Relaxed crystal structures

VMo2P3 (P63/mmc), relaxed in r2SCAN:
{"group": "P6_3/mmc", "cell": {"a": 3.206, "c": 18.927}, "sites": [["V", "2a", 0, 0, 0], ["Mo", "4e", 0, 0, 0.1655], ["P", "4f", "1/3", "2/3", 0.0804], ["P", "2c", "1/3", "2/3", 0.25]]}

VMo2N3 (P-6m2), relaxed in r2SCAN:
{"group": "P-6m2", "cell": {"a": 2.801, "c": 8.355}, "sites": [["V", "1a", 0, 0, 0], ["Mo", "2g", 0, 0, 0.3286], ["N", "2h", "1/3", "2/3", 0.1521], ["N", "1f", "2/3", "1/3", 0.5]]}

VMo2N3 (P63/mcm), relaxed in r2SCAN:
{"group": "P6_3/mcm", "cell": {"a": 4.882, "c": 5.532}, "sites": [["V", "2b", 0, 0, 0], ["Mo", "4d", "1/3", "2/3", 0], ["N", "6g", 0.321, 0, 0.25]]}

VMo2N3 (P-62m), relaxed in r2SCAN:
{"group": "P-62m", "cell": {"a": 4.891, "c": 2.767}, "sites": [["V", "1a", 0, 0, 0], ["Mo", "2c", "1/3", "2/3", 0], ["N", "3g", 0.3234, 0, 0.5]]}

VMo2N3 (P63mc), relaxed in r2SCAN:
{"group": "P6_3mc", "cell": {"a": 2.812, "c": 16.655}, "sites": [["V", "2a", 0, 0, 0], ["Mo", "2a", 0, 0, 0.1641], ["Mo", "2a", 0, 0, 0.3369], ["N", "2b", "1/3", "2/3", 0.079], ["N", "2b", "1/3", "2/3", 0.2452], ["N", "2b", "1/3", "2/3", 0.9239]]}

VMo2N3 (P-6m2), relaxed in r2SCAN:
{"group": "P-6m2", "cell": {"a": 2.815, "c": 16.645}, "sites": [["N", "1c", "1/3", "2/3", 0], ["Mo", "2g", 0, 0, 0.0858], ["N", "2h", "1/3", "2/3", 0.1701], ["V", "2g", 0, 0, 0.2504], ["N", "2h", "1/3", "2/3", 0.3252], ["Mo", "2g", 0, 0, 0.4145], ["N", "1f", "2/3", "1/3", 0.5]]}

VMo2N3 (P63/mmc), relaxed in r2SCAN:
{"group": "P6_3/mmc", "cell": {"a": 2.855, "c": 16.468}, "sites": [["V", "2a", 0, 0, 0], ["Mo", "4e", 0, 0, 0.1635], ["N", "4f", "1/3", "2/3", 0.0812], ["N", "2c", "1/3", "2/3", 0.25]]}

VMo2N3 (P3m1), relaxed in r2SCAN:
{"group": "P3m1", "cell": {"a": 2.815, "c": 16.639}, "sites": [["N", "1c", "2/3", "1/3", 0], ["Mo", "1a", 0, 0, 0.0864], ["N", "1b", "1/3", "2/3", 0.1756], ["V", "1a", 0, 0, 0.2502], ["N", "1b", "1/3", "2/3", 0.3313], ["Mo", "1a", 0, 0, 0.4147], ["N", "1b", "1/3", "2/3", 0.4992], ["V", "1a", 0, 0, 0.5781], ["N", "1b", "1/3", "2/3", 0.6556], ["Mo", "1a", 0, 0, 0.7418], ["N", "1b", "1/3", "2/3", 0.8223], ["Mo", "1a", 0, 0, 0.9155]]}

VMo2P3 (P-6m2), relaxed in r2SCAN:
{"group": "P-6m2", "cell": {"a": 3.203, "c": 9.481}, "sites": [["V", "1a", 0, 0, 0], ["Mo", "2g", 0, 0, 0.3318], ["P", "2h", "1/3", "2/3", 0.1601], ["P", "1d", "1/3", "2/3", 0.5]]}
